Relaxed surfaces of Nd4Se5Te (I-4)

Miller indices refer to the conventional cell with roughly a = 9.0 Å, c = 27.4 Å. A slab's termination, or an adsorbate's site, needn't be the most stable one. Unless it was free, the lattice is the bulk crystal's, which may come from another functional.

A (101) slab (32 Nd, 40 Se and 8 Te atoms), relaxed in r2SCAN with the first 48 atoms held:
80
Lattice="9.0044 0 0 -4.5022 14.3883 0 0 0 33.1799" pbc="T T F"
Nd -2.321 11.607 12.092
Se 7.399 3.512 12.198
Se 0.62 10.778 12.205
Nd 3.458 9.161 12.322
Se 2.895 0.097 12.387
Se 0.629 7.349 12.434
Nd 4.502 2.805 12.627
Se 3.8 12.099 12.583
Nd 6.767 6.524 12.719
Se 1.606 3.119 13.392
Nd 1.24 13.238 13.768
Se 6.142 9.079 14.031
Se 8.375 0.385 14.843
Nd 2.237 5.851 14.764
Nd 0 9.395 14.798
Se -1.552 12.185 14.978
Nd 7.928 3.275 15.137
Te 5.192 4.94 15.139
Se 5.146 1.355 15.154
Se 2.862 8.685 15.227
Se -0.629 6.344 15.484
Nd 2.279 0.632 15.552
Se 1.552 11.746 16.312
Nd 5.546 7.735 16.651
Te 1.718 3.492 16.868
Nd 2.224 14.367 17.536
Se -0.62 8.966 17.705
Nd -1.24 11.873 17.911
Se 2.854 6.706 17.975
Se -3.873 13.747 17.959
Te 7.287 3.06 18.178
Se 5.205 10.253 18.187
Se 3.859 0.324 18.286
Nd 2.321 9.565 18.289
Nd 0 5.948 18.403
Se 6.151 6.304 19.198
Nd 1.076 1.857 19.44
Se 1.607 12.055 19.763
Te 3.813 3.197 20.428
Nd 4.502 12.338 20.508
Nd -2.321 8.79 20.644
Se 7.399 0.695 20.751
Se 0.62 7.96 20.758
Nd 3.458 6.343 20.874
Se -1.607 11.667 20.939
Se 0.629 4.532 20.986
Se 3.8 9.282 21.136
Nd 0 14.376 21.179
Se 5.739 0.223 7.917
Nd 5.477 10.545 8.529
Se -0.798 11.578 9.029
Te -1.099 5.924 9.178
Se 2.778 9.61 9.205
Nd 6.703 2.613 9.309
Nd 3.171 0.332 9.433
Se 0.577 2.073 9.394
Se -3.968 13.075 9.543
Se 3.857 3.147 9.741
Nd 2.053 12.427 9.826
Nd 0.002 8.818 9.989
Se 6.107 8.994 10.713
Nd 1.221 4.54 10.833
Se 6.119 0.504 11.336
Te 3.849 6.046 11.741
Nd -0.005 0.764 12.037
Nd 6.729 3.754 21.453
Se 1.612 0.301 21.888
Nd 1.338 10.519 22.35
Se 6.032 6.411 22.509
Nd 2.163 3.019 23.323
Nd -0.157 6.487 23.252
Se 3.948 11.931 23.353
Nd 7.856 0.447 23.733
Se 2.598 5.887 23.712
Se -1 9.4 23.7
Se 0.656 13.016 23.677
Te 5.179 2.133 23.806
Nd -2.186 12.342 23.852
Se -0.674 3.506 23.973
Te 1.491 0.491 25.48

A (001) slab (16 Nd, 20 Se and 4 Te atoms), relaxed in r2SCAN:
40
Lattice="9.0044 0 0 0 9.0044 0 0 0 28.3516" pbc="T T F"
Te 1.842 0.556 7.756
Te 7.162 8.448 7.756
Nd 8.256 2.214 8.57
Nd 0.748 6.79 8.57
Se 1.707 3.995 9.144
Se 7.297 5.009 9.144
Nd 4.502 4.502 10.037
Se 5.177 1.7 10.254
Se 3.828 7.304 10.254
Nd 2.349 1.041 10.774
Nd 6.655 7.964 10.774
Se 8.447 1.638 11.332
Se 0.558 7.366 11.332
Nd 0 4.502 11.837
Se 2.873 3.908 12.451
Se 6.131 5.096 12.451
Nd 5.747 2.131 13.134
Nd 3.258 6.873 13.134
Se 2.939 0.717 13.733
Se 6.065 8.288 13.733
Se 8.288 2.939 14.618
Se 0.717 6.065 14.618
Nd 2.131 3.258 15.217
Nd 6.873 5.747 15.217
Se 5.096 2.873 15.901
Se 3.908 6.131 15.901
Nd 4.502 0 16.515
Se 1.638 0.558 17.02
Se 7.366 8.447 17.02
Nd 7.964 2.349 17.578
Nd 1.041 6.655 17.578
Se 1.7 3.828 18.098
Se 7.304 5.177 18.098
Nd 4.502 4.502 18.315
Se 5.009 1.707 19.208
Se 3.995 7.297 19.208
Nd 2.214 0.748 19.781
Nd 6.79 8.256 19.781
Te 8.448 1.842 20.595
Te 0.556 7.162 20.595

A (123) slab (48 Nd, 60 Se and 12 Te atoms), relaxed in r2SCAN with the first 49 atoms held:
120
Lattice="15.0763 0 0 -2.6889 19.954 0 0 0 26.605" pbc="T T F"
Se 12.529 7.946 11.287
Se 8.984 5.588 11.449
Se 13.154 12.23 11.368
Se 1.824 14.624 11.443
Se 8.651 1.232 11.458
Se 2.475 18.872 11.479
Se 8.477 8.955 11.57
Se 11.963 2.336 11.729
Te 0.887 8.88 11.713
Se 12.571 15.617 11.653
Se 5.093 15.655 11.68
Se 4.564 2.393 11.774
Nd 7.133 3.489 12.642
Nd 11.687 5.192 12.616
Nd 10.982 10.053 12.726
Nd 0.874 11.835 12.699
Nd 0.181 16.75 12.768
Nd 5.006 18.463 12.886
Nd 11.031 17.74 13.135
Te -1.188 19.522 13.15
Nd 14.481 1.989 13.204
Nd 2.988 4.466 13.231
Se 5.683 6.113 13.24
Se 3.765 11.862 13.224
Se 9.878 12.797 13.243
Nd 7.626 15.114 13.153
Se 7.966 18.497 13.229
Nd 3.66 8.681 13.291
Te -0.281 5.264 13.36
Nd 4.398 0.532 14.1
Nd 10.43 1.406 14.109
Nd 8.272 7.344 14.052
Nd 12.502 13.837 14.062
Nd 3.589 14.705 14.099
Se 11.16 7.436 14.51
Te 13.544 10.744 14.51
Se 2.432 17.416 14.536
Se 7.304 0.918 14.573
Se 9.296 4.145 14.584
Se 0.489 14.13 14.585
Se 9.84 15.71 14.97
Se 13.154 0.04 15.051
Se 1.824 2.435 15.126
Se 5.962 8.997 15.141
Se 6.295 13.352 15.132
Se 2.475 6.682 15.162
Se 12.571 3.427 15.337
Se 5.788 16.719 15.253
Se 5.093 3.465 15.363
Te 4.235 1.349 7.566
Se 4.328 6.556 7.814
Se 8.894 17.517 7.781
Se 11.086 1.367 7.942
Se 0.031 7.885 8.042
Se 7.952 7.851 7.953
Se 11.939 14.345 8.104
Se 4.381 14.651 8.123
Nd 2.682 8.547 9.03
Nd 6.901 15.902 9.032
Nd 3.81 3.926 9.05
Te 1.396 11.753 9.133
Nd 11.372 17.048 9.093
Nd 13.237 2.376 9.21
Te -0.15 17.228 9.179
Nd 7.804 10.346 9.278
Se 5.384 18.379 9.32
Se 10.764 10.511 9.359
Se 12.346 5.11 9.499
Se 6.63 3.985 9.648
Nd 10.252 7.317 9.562
Nd -1.274 9.94 9.575
Nd -0.679 14.256 9.556
Nd 2.956 16.684 9.611
Nd 6.329 0.976 9.66
Nd 8.113 19.551 10.039
Nd 6.208 6.797 10.112
Se 7.411 13.119 10.076
Se 5.039 9.823 10.32
Te 1.017 3.149 10.445
Nd -0.147 6.163 10.379
Nd 4.317 12.851 10.385
Nd 10.517 13.404 10.441
Se 11.092 19.554 10.629
Se 3.123 6.399 11.043
Se 9.275 16.106 10.954
Se 9.218 10.135 15.414
Te -1.808 16.645 15.37
Se 1.867 10.291 15.874
Nd 0.176 4.652 16.405
Nd 5.049 6.31 16.407
Nd 4.615 11.309 16.413
Nd 8.459 17.795 16.444
Nd 8.923 13.192 16.494
Nd -2.049 19.56 16.471
Se 9.838 0.516 16.847
Nd 8.054 2.864 16.759
Nd 11.717 9.66 16.772
Se 7.841 6.153 16.946
Se 3.071 13.784 16.901
Nd 0.187 12.763 17.029
Nd 10.842 5.85 17.068
Se 0.886 19.681 17.097
Te 11.957 12.768 17.314
Nd 1.726 16.655 17.413
Nd 3.093 2.505 17.613
Nd 1.909 8.053 17.642
Nd 12.367 1.657 17.708
Te 13.889 7.184 17.651
Nd 7.648 9.146 17.709
Nd 5.587 15.093 17.711
Se 0.24 2.268 18.18
Se 2.748 5.266 18.247
Se 8.324 15.493 18.206
Se 4.623 8.669 18.3
Se 6.872 11.859 18.275
Te 10.702 18.779 18.489
Se 10.238 3.565 18.614
Se 10.217 8.234 18.718
Se 0.018 14.869 18.725
Se 4.017 17.061 18.858

A (116) slab (48 Nd, 60 Se and 12 Te atoms), relaxed in r2SCAN with the first 50 atoms held:
120
Lattice="12.7341 0 0 0 23.4863 0 0 0 26.5979" pbc="T T F"
Se 11.129 14.837 11.25
Se 11.16 22.69 11.312
Te 11.032 7.098 11.354
Se 4.763 10.982 11.373
Se 4.778 18.739 11.428
Se 8.86 4.363 11.537
Te 7.094 8.376 11.465
Se 8.95 20.031 11.526
Se 7.082 0.548 11.632
Se 7.065 16.143 11.597
Se 8.84 12.392 11.746
Se 1.563 1.847 11.956
Se 1.605 13.675 12.082
Se 1.589 17.762 12.128
Se 1.574 21.555 12.125
Te 1.702 5.915 12.2
Se 1.604 9.858 12.178
Nd 4.017 0.218 12.43
Nd 11.893 4.15 12.543
Nd 4.004 8.111 12.574
Nd 11.969 19.637 12.572
Nd 11.861 12.079 12.661
Nd 3.849 15.922 12.68
Nd 7.132 18.554 13.346
Se 10.242 1.793 13.376
Te 5.64 5.608 13.446
Se 5.669 13.582 13.429
Se 10.152 17.437 13.381
Nd 8.717 22.285 13.446
Nd 7.208 2.815 13.498
Se 5.652 21.424 13.5
Nd 8.73 6.743 13.553
Se 10.261 9.756 13.632
Nd 7.24 10.723 13.632
Nd 8.885 14.678 13.57
Nd 0 0.177 13.872
Nd 3.184 11.981 13.958
Nd 3.184 19.825 13.979
Nd 0 8.144 14.065
Se 11.171 21.311 14.834
Se 4.762 9.659 14.955
Se 4.793 17.512 15.017
Te 4.665 1.919 15.059
Se 11.131 5.804 15.078
Se 11.145 13.561 15.133
Te 0.727 3.198 15.169
Se 2.583 14.852 15.231
Se 2.493 22.671 15.242
Se 0.698 10.964 15.302
Se 0.715 18.856 15.337
Te 0.26 13.968 7.715
Se 3.011 2.12 7.874
Se 0.217 5.999 8.023
Se 2.899 9.885 8.067
Te 7.507 11.501 8.087
Se 2.979 17.782 8.1
Se 0.237 21.593 8.074
Se 7.805 7.061 8.26
Se 8.392 23.176 8.316
Se 7.835 3.319 8.442
Se 8.067 18.904 8.374
Se 8.06 15.204 8.548
Nd 5.728 1.244 8.898
Nd 10.162 5.419 8.856
Nd 5.649 9.218 8.85
Nd 10.176 13.215 8.976
Nd 10.13 21.039 8.979
Nd 5.712 17.297 9.064
Nd 1.227 0.369 9.411
Nd 2.125 4.208 9.575
Se 3.919 6.782 9.639
Nd 2.083 12.102 9.601
Se 11.955 3.022 9.702
Nd 1.119 8.113 9.653
Se 12.025 18.585 9.706
Nd 2.139 19.95 9.669
Se 3.899 22.528 9.731
Te 11.9 10.741 9.77
Nd 1.076 16.072 9.76
Se 3.953 14.834 9.85
Nd 6.424 5.345 10.115
Nd 9.48 1.532 10.218
Nd 9.502 17.218 10.228
Nd 6.431 13.365 10.31
Se 4.836 2.963 11.086
Se 2.528 7.188 15.243
Se 7.84 20.091 15.94
Se 8.031 8.411 16.146
Te 8.126 0.623 16.156
Se 7.932 12.497 16.151
Nd 10.486 18.523 16.167
Nd 5.393 14.372 16.337
Nd 5.4 22.344 16.279
Nd 10.603 2.859 16.387
Nd 5.317 6.739 16.384
Nd 10.395 10.673 16.366
Se 8.062 16.294 16.355
Se 7.901 4.62 16.561
Nd 0.808 13.324 17.021
Nd 2.263 17.127 17.036
Nd 2.579 9.513 17.074
Nd 0.617 21.124 17.123
Nd 2.392 1.525 17.185
Se 3.588 12.229 17.308
Se 3.678 19.974 17.326
Nd 1.29 5.705 17.389
Se 12.284 8.376 17.352
Nd 6.061 18.287 17.399
Nd 9.98 6.603 17.485
Nd 9.929 14.344 17.54
Te 12.198 0.457 17.633
Nd 6.094 2.52 17.648
Se 12.352 15.947 17.68
Se 3.745 4.15 17.825
Se 4.577 16.118 18.545
Se 11.582 4.544 18.621
Se 4.595 0.315 18.685
Se 3.604 7.501 18.683
Se 11.381 12.173 18.671
Te 11.486 19.571 18.845

A (101) slab (32 Nd, 40 Se and 8 Te atoms), relaxed in r2SCAN with the first 38 atoms held:
80
Lattice="9.0044 0 0 -4.5022 14.3883 0 0 0 31.8644" pbc="T T F"
Nd -2.321 11.607 12.092
Se 7.399 3.512 12.198
Se 0.62 10.778 12.205
Nd 3.458 9.161 12.322
Se 2.895 0.097 12.387
Se 0.629 7.349 12.434
Nd 4.502 2.805 12.627
Se 3.8 12.099 12.583
Nd 6.767 6.524 12.719
Se 1.606 3.119 13.392
Nd 1.24 13.238 13.768
Se 6.142 9.079 14.031
Se 8.375 0.385 14.843
Nd 2.237 5.851 14.764
Nd 0 9.395 14.798
Se -1.552 12.185 14.978
Nd 7.928 3.275 15.137
Te 5.192 4.94 15.139
Se 5.146 1.355 15.154
Se 2.862 8.685 15.227
Se -0.629 6.344 15.484
Nd 2.279 0.632 15.552
Se 1.552 11.746 16.312
Nd 5.546 7.735 16.651
Te 1.718 3.492 16.868
Nd 2.224 14.367 17.536
Se -0.62 8.966 17.705
Nd -1.24 11.873 17.911
Se 2.854 6.706 17.975
Se -3.873 13.747 17.959
Te 7.287 3.06 18.178
Se 5.205 10.253 18.187
Se 3.859 0.324 18.286
Nd 2.321 9.565 18.289
Nd 0 5.948 18.403
Se 6.151 6.304 19.198
Nd 1.076 1.857 19.44
Se 1.607 12.055 19.763
Se 5.7 0.231 7.932
Te 1.74 6.584 8.166
Nd 5.48 10.549 8.554
Se -0.792 11.552 9.053
Nd 6.663 2.664 9.315
Se 2.865 9.758 9.322
Nd 3.135 0.349 9.383
Se 0.54 2.083 9.352
Te -1.731 5.861 9.505
Se -3.965 13.086 9.563
Se 3.849 3.122 9.797
Nd 0.076 8.562 9.802
Nd 2.015 12.467 9.838
Nd 1.207 4.741 10.481
Se 6.133 9.014 10.747
Se 6.136 0.513 11.388
Te 3.817 6.028 11.915
Nd 0.02 0.845 11.984
Te 3.833 3.267 20.314
Nd 4.505 12.341 20.48
Nd -2.209 8.71 20.63
Se 7.382 0.71 20.757
Se 0.714 8.002 20.8
Se 0.572 4.519 20.911
Nd 3.476 6.436 20.925
Se -1.608 11.644 20.873
Nd 4.449 0.115 21.209
Se 3.94 9.359 21.226
Nd 6.719 3.78 21.368
Se 1.62 0.352 22.187
Nd 1.5 10.53 22.349
Se 6.098 6.391 22.563
Nd 2.279 3.252 23.082
Nd -0.11 6.425 23.225
Se 4.04 12.057 23.506
Nd 7.706 0.535 23.551
Nd -2.02 11.926 23.626
Se 0.638 12.999 23.7
Te 5.101 2.19 23.76
Se 2.651 6.006 23.755
Se -0.869 9.336 23.768
Se -0.476 3.355 24.019

A (213) slab (48 Nd, 60 Se and 12 Te atoms), relaxed in r2SCAN with the first 47 atoms held:
120
Lattice="15.0763 0 0 2.6889 19.954 0 0 0 26.6596" pbc="T T F"
Se 1.222 8.659 11.289
Se 15.479 14.333 11.443
Te 8.542 1.033 11.533
Te 8.198 5.161 11.489
Se 4.578 7.682 11.501
Se 4.016 11.95 11.472
Se 14.897 18.576 11.451
Te 9.98 12.724 11.842
Se 7.875 16.058 11.939
Se 1.048 2.838 11.976
Se 14.119 6.058 11.99
Se 5.933 19.345 11.985
Se 12.246 9.342 12.084
Nd 2.003 5.896 12.294
Nd 6.71 13.317 12.392
Nd 8.824 19.076 12.438
Nd 11.055 6.637 12.488
Nd 13.088 12.372 12.503
Se 4.535 4.777 13.24
Se 2.394 17.014 13.24
Nd 6.829 7.257 13.342
Se 6.52 10.445 13.28
Se 15.79 11.396 13.255
Se 11.62 18.011 13.327
Nd 11.104 0.621 13.402
Se 10.926 3.788 13.366
Nd 3.421 9.697 13.366
Nd 2.565 13.804 13.423
Nd 14.344 16.352 13.355
Nd 3.349 2.076 13.691
Nd 13.814 3.611 13.798
Nd 10.294 15.364 13.786
Nd 5.301 17.074 13.847
Nd 14.46 8.832 13.927
Nd 9.584 10.4 13.878
Se 5.135 14.236 14.753
Se 12.812 14.259 14.822
Te 6.123 1.036 14.895
Se 1.916 7.567 14.854
Se 9.515 7.584 14.897
Se 13.609 0.895 14.972
Se 12.79 6.569 15.126
Se 12.208 10.812 15.135
Se 1.327 4.186 15.155
Te 8.542 13.223 15.217
Te 8.198 17.35 15.172
Se 4.578 19.872 15.184
Se 4.148 0.228 7.804
Se 14.684 6.751 7.805
Se 6.888 15.536 7.833
Se 14.964 2.164 7.872
Te 10.18 0.751 8.013
Se 3.873 10.881 8.148
Se 7.635 3.84 8.287
Se 6.106 7.414 8.283
Se 1.952 14.139 8.403
Se 14.718 17.2 8.359
Nd 6.697 1.14 8.833
Nd 8.689 6.57 8.837
Nd 4.829 13.609 8.777
Nd 13.188 0.214 8.945
Nd 14.21 14.439 8.894
Se 3.456 18.827 9.215
Nd 14.511 4.485 9.421
Nd 6.268 17.832 9.425
Se 2.496 4.78 9.489
Se 11.53 5.798 9.549
Se 13.832 11.516 9.46
Nd 2.329 1.662 9.561
Se 7.314 12.441 9.641
Se 9.425 18.112 9.559
Nd 9.076 14.918 9.659
Nd 13.824 8.353 9.812
Nd 5.902 9.78 9.949
Nd 1.658 11.433 9.94
Nd 12.357 18.27 10.046
Nd 10.209 3.195 10.111
Nd 5.299 5.049 10.092
Nd 17.101 16.625 10.27
Se 12.083 15.335 10.749
Se 5.039 2.137 10.953
Te 8.847 8.792 11.047
Se 4.597 15.384 11.143
Se 12.746 2.068 11.157
Te 7.34 4.868 15.514
Se 5.197 8.131 15.643
Se 3.293 11.53 15.842
Se 16.258 15.186 15.93
Nd 17.248 18.117 16.018
Se 14.068 18.317 16.013
Nd 10.445 4.759 16.138
Nd 4.105 5.324 16.269
Nd 10.882 18.789 16.262
Se 9.54 1.764 16.558
Nd 6.272 11.225 16.55
Nd 0.794 1.918 16.939
Nd 15.103 6.155 16.962
Nd 11.583 8.564 16.968
Nd 10.985 12.775 17.023
Se 10.878 15.966 17.002
Se 4.693 17.05 16.962
Nd 6.867 19.377 17.027
Se 13.287 3.66 17.242
Se 14.605 8.954 17.206
Se 9.182 10.25 17.218
Nd 3.834 14.297 17.232
Se 3.684 2.383 17.252
Nd 13.676 15.455 17.318
Nd 12.164 0.993 17.416
Nd 2.852 8.977 17.398
Nd 6.731 2.549 17.598
Nd 7.54 7.381 17.605
Se 2.408 6.327 18.43
Se 10.268 6.471 18.433
Se 9.312 19.721 18.533
Se 17.211 19.805 18.496
Se 13.144 13.184 18.725
Te 6.105 13.333 18.751
Te 5.939 5.122 19.042
Te 5.465 9.387 18.999

A (211) slab (48 Nd, 60 Se and 12 Te atoms), relaxed in r2SCAN with the first 46 atoms held:
120
Lattice="15.0763 0 0 7.0094 18.4477 0 0 0 28.7315" pbc="T T F"
Se 2.287 1.326 12.017
Se 5.867 10.556 12.011
Nd 4.021 3.956 12.24
Se 15.256 8.682 12.268
Se 8.651 15.525 12.462
Nd 6.252 7.668 12.709
Nd 8.248 3.067 12.809
Nd 14.481 17.375 12.908
Se 5.561 1.495 13.044
Se 13.16 1.539 13.029
Se 9.143 8.104 13.004
Se 11.673 10.524 12.962
Nd 10.961 13.66 13.126
Se 10.499 4.88 13.341
Se 13.849 14.081 13.329
Se 8.372 12.271 13.62
Se 9.89 0.73 13.709
Nd 10.43 17.746 13.919
Nd 14.375 11.218 13.98
Nd 16.36 6.617 14.149
Nd 15.693 2.39 14.347
Se 13.854 5.033 14.329
Se 20.24 14.148 14.323
Te 17.484 11.856 14.371
Te 6.265 5.102 14.475
Nd 19.474 17.213 14.612
Se 7.304 17.822 14.588
Te 3.845 8.458 14.67
Te 16.577 15.874 14.809
Nd 5.677 11.272 14.931
Se 2.83 4.2 14.965
Nd 11.656 2.899 15.243
Nd 9.822 10.214 15.356
Nd 7.695 15.026 15.496
Nd 9.038 6.243 15.584
Se 13.154 17.676 15.577
Se 14.652 8.791 15.728
Se 7.252 8.861 15.709
Se 10.655 15.32 15.675
Nd 5.493 2.347 15.915
Se 8.556 2.941 15.995
Se 11.985 12.16 16.001
Nd 13.72 14.789 16.224
Se 2.868 1.068 16.252
Se 11.34 7.91 16.446
Nd 8.941 0.054 16.693
Se 16.988 5.348 7.903
Se 9.09 18.351 8.914
Se 18.045 8.911 8.956
Nd 4.558 6.356 9.098
Nd 5.418 10.703 9.069
Nd 1.382 2.745 9.234
Se 10.461 8.955 9.259
Se 7.595 12.532 9.331
Se 4.269 3.279 9.43
Se 13.732 1.723 9.671
Se 6.906 8.291 9.655
Nd 15.924 6.862 10.011
Se 12.978 6.667 10.162
Te 18.636 12.837 10.199
Nd 4.58 0.533 10.254
Se 11.376 12.645 10.317
Te 7.77 0.972 10.373
Se 10.385 3.408 10.368
Nd 13.864 14.157 10.501
Nd 12.883 9.793 10.565
Te 16.209 16.075 10.584
Nd 9.86 6.459 10.666
Te 6.925 5.072 10.81
Nd 10.937 0.483 10.888
Se 15.136 11.663 10.946
Nd 8.945 10.604 11.001
Nd 7.136 18.013 11.242
Nd 12.978 4.071 11.505
Nd 6.203 13.765 11.578
Se 19.791 16.545 11.612
Se 16.006 4.434 11.683
Se 3.438 6.797 11.709
Nd 17.777 10.173 11.688
Se 11.96 16.41 11.69
Nd 17.993 13.943 16.77
Se 11.866 0.5 16.944
Se 14.415 2.891 16.891
Nd 17.197 9.731 16.887
Se 7.821 12.328 17.04
Se 15.292 12.328 17.032
Nd 13.737 5.94 17.143
Se 16.659 6.585 17.226
Se 20.255 15.774 17.305
Se 4.49 11.505 17.636
Nd 2.111 3.708 17.801
Se 11.142 4.612 17.893
Nd 11.084 17.254 17.874
Nd 13.191 10.132 18.024
Nd 10.512 13.111 18.395
Te 4.982 4.155 18.54
Nd 6.974 9.517 18.537
Te 15.931 15.942 18.459
Se 7.953 6.519 18.564
Te 6.453 0.766 18.698
Se 9.928 10.114 18.72
Nd 8.127 3.426 18.786
Se 8.723 15.476 18.769
Se 12.627 15.056 18.923
Nd 10.585 7.356 19.096
Nd 6.349 13.764 19.099
Nd 12.856 2.388 19.258
Nd 18.675 17.233 19.407
Se 13.395 7.675 19.639
Te 4.225 8.151 19.596
Se 10.029 1.357 19.677
Nd 15.02 13.238 19.696
Se 16.034 10.266 19.761
Se 15.208 4.514 19.922
Nd 16.273 7.198 19.919
Se 18.438 13.978 20.095
Se 12.587 11.893 20.213
Nd 18.847 11.112 20.386
Se 13.733 0.135 20.603
Se 6.585 11.429 20.799

A (323) slab (80 Nd, 100 Se and 20 Te atoms), relaxed in r2SCAN with the first 82 atoms held:
200
Lattice="19.7345 0 0 2.862 23.3113 0 0 0 28.9336" pbc="T T F"
Nd 1.495 3.768 12.028
Nd 3.421 19.291 12.035
Se 20.944 14.759 12.221
Se 22.117 22.312 12.189
Se 10.269 6.835 12.264
Se 20.168 6.766 12.271
Se 11.153 14.627 12.257
Te 12.135 22.234 12.286
Se 8.067 3.153 12.626
Nd 13.343 6.195 12.602
Se 8.975 10.953 12.577
Te 9.857 18.798 12.684
Nd 15.416 21.577 12.665
Se 7.793 21.729 12.673
Se 7.057 13.798 12.775
Se 6.067 6.018 12.858
Nd 18.454 13.383 13.121
Nd 17.606 5.52 13.195
Nd 19.642 21.128 13.317
Se 11.59 4.053 13.789
Se 12.488 11.759 13.758
Nd 15.899 17.461 13.81
Se 13.722 19.415 13.83
Nd 14.014 2.089 13.891
Se 19.04 3.06 13.921
Nd 14.859 9.974 13.884
Se 20.968 18.535 13.948
Nd 5.145 3.351 13.994
Te 20.155 10.81 13.964
Te 3.854 13.127 14.007
Nd 9.868 1.372 14.117
Se 2.467 1.57 14.137
Se 4.324 17.041 14.107
Nd 7.007 18.791 14.147
Se 4.879 20.818 14.138
Se 2.927 5.334 14.152
Se 3.542 9.066 14.218
Nd 10.67 9.143 14.229
Nd 6.135 10.893 14.194
Nd 11.908 16.832 14.151
Nd 8.776 5.405 14.443
Nd 9.712 13.193 14.436
Se 6.564 0.873 14.63
Se 7.737 8.426 14.598
Se 16.508 0.741 14.666
Te 17.49 8.348 14.695
Se 8.65 16.191 14.679
Se 18.486 16.26 14.673
Se 16.284 12.578 15.035
Nd 21.56 15.621 15.01
Se 17.192 20.379 14.986
Te 15.212 4.912 15.093
Nd 1.036 7.691 15.073
Se 13.148 7.843 15.081
Se 15.274 23.223 15.183
Se 14.284 15.443 15.266
Nd 6.937 22.809 15.53
Nd 6.088 14.946 15.604
Nd 5.262 7.242 15.725
Nd 1.519 3.575 16.219
Se 19.077 5.529 16.238
Se 19.807 13.478 16.198
Se 20.705 21.184 16.166
Nd 2.496 11.514 16.3
Se 7.522 12.485 16.329
Nd 3.341 19.4 16.292
Se 6.588 4.649 16.357
Nd 13.362 12.777 16.403
Te 8.638 20.236 16.372
Te 12.071 22.552 16.416
Se 9.679 3.155 16.516
Se 10.234 6.932 16.546
Nd 18.085 10.797 16.525
Se 10.684 10.995 16.546
Nd 17.263 2.946 16.56
Nd 12.362 4.905 16.555
Se 11.144 14.76 16.561
Se 11.759 18.491 16.626
Nd 18.887 18.569 16.637
Nd 14.352 20.319 16.602
Nd 17.929 22.619 16.845
Nd 16.993 14.831 16.852
Se 13.894 7.884 7.911
Se 14.799 15.65 8.045
Se 16.917 0.187 8.766
Se 17.61 8.287 8.915
Te 6.071 14.696 8.876
Se 18.569 16.246 8.881
Te 10.236 17.631 8.997
Se 8.443 2.018 9.243
Se 8.766 6.173 9.178
Nd 11.262 7.688 9.328
Nd 15.697 5.991 9.421
Nd 20.157 6.674 9.357
Se 9.367 9.959 9.36
Se 13.705 12.447 9.372
Se 9.669 13.706 9.384
Nd 20.879 14.564 9.392
Se 10.271 21.601 9.376
Nd 22.243 22.218 9.354
Te 4.001 12.909 9.483
Nd 12.286 15.24 9.501
Nd 12.883 23.09 9.466
Nd 16.458 13.731 9.626
Se 14.9 20.603 9.589
Nd 18.07 21.398 9.646
Nd 14.957 9.747 9.717
Nd 15.914 17.586 9.746
Se 5.096 20.9 9.846
Se 12.69 5.211 9.902
Se 2.843 5.332 9.912
Te 1.74 9.394 9.979
Se 19.077 12.474 10.13
Se 0.679 1.508 10.155
Se 2.633 17.054 10.169
Se 18.393 4.518 10.286
Nd 7.333 12.071 10.254
Se 20.47 19.982 10.337
Nd 8.033 20.012 10.356
Nd 10.043 4.043 10.648
Nd 12.159 19.494 10.795
Nd 11.293 11.744 10.93
Se 4.311 2.177 11.307
Nd 7.847 8.058 11.31
Se 5.607 9.838 11.309
Nd 8.689 15.937 11.33
Nd 6.728 0.671 11.429
Te 11.918 1.347 11.374
Se 6.323 17.79 11.379
Nd 17.7 1.602 11.523
Se 12.712 9.134 11.515
Nd 18.661 9.488 11.496
Se 13.624 17.001 11.468
Nd 19.578 17.303 11.532
Te 15.324 3.684 11.573
Nd 3.571 7.481 11.738
Se 16.388 11.414 11.742
Nd 4.475 15.278 11.653
Se 15.797 7.626 11.791
Se 16.803 15.493 11.809
Se 17.377 19.264 11.787
Se 17.916 23.034 11.875
Nd 5.318 23.106 11.865
Se 14.898 10.259 16.938
Se 4.131 2.349 17.005
Se 5.035 10.19 17.028
Se 16.038 17.786 16.963
Se 13.992 2.331 17.076
Te 5.93 17.737 17.157
Se 19.698 1.446 17.409
Se 2.746 6.518 17.371
Se 21.405 17.213 17.426
Se 4.734 21.917 17.418
Se 20.575 9.359 17.523
Te 3.677 14.388 17.492
Nd 9.092 17.125 17.493
Nd 7.134 1.372 17.717
Nd 12.407 8.913 17.79
Nd 13.562 16.728 18.001
Nd 11.275 0.916 18.111
Nd 8.613 5.135 18.5
Nd 9.68 12.659 18.634
Se 15.78 21.978 18.598
Se 14.806 14.121 18.71
Nd 20.575 14.367 18.735
Se 7.677 14.865 18.712
Nd 4.643 4.633 18.775
Te 13.973 6.547 18.841
Nd 5.878 12.455 18.807
Nd 11.011 20.604 18.779
Nd 21.674 22.087 18.801
Nd 19.671 6.503 18.945
Se 6.096 7.14 18.879
Nd 6.701 20.159 18.9
Se 7.977 22.806 18.906
Se 16.601 0.99 19.024
Nd 2.556 0.872 19.052
Nd 3.598 8.719 19.101
Se 18.169 12.542 19.145
Se 18.55 16.363 19.124
Se 19.142 20.38 19.135
Se 17.325 4.669 19.353
Se 13.497 19.248 19.374
Nd 14.542 3.638 19.518
Se 1.728 3.875 19.524
Te 17.36 8.765 19.458
Nd 15.376 11.352 19.474
Se 3.389 19.597 19.541
Se 12.501 11.326 19.554
Se 2.715 11.679 19.63
Te 11.406 3.773 19.689
Se 6.907 3.362 19.904
Nd 20.649 18.282 19.945
Se 9.021 18.78 19.918
Te 8.927 0.098 20.029
Nd 18.96 2.408 20.037
Se 7.91 11.181 20.149
Nd 19.914 10.33 20.153
Se 0.575 0.107 21.016
Se 1.531 7.925 20.982
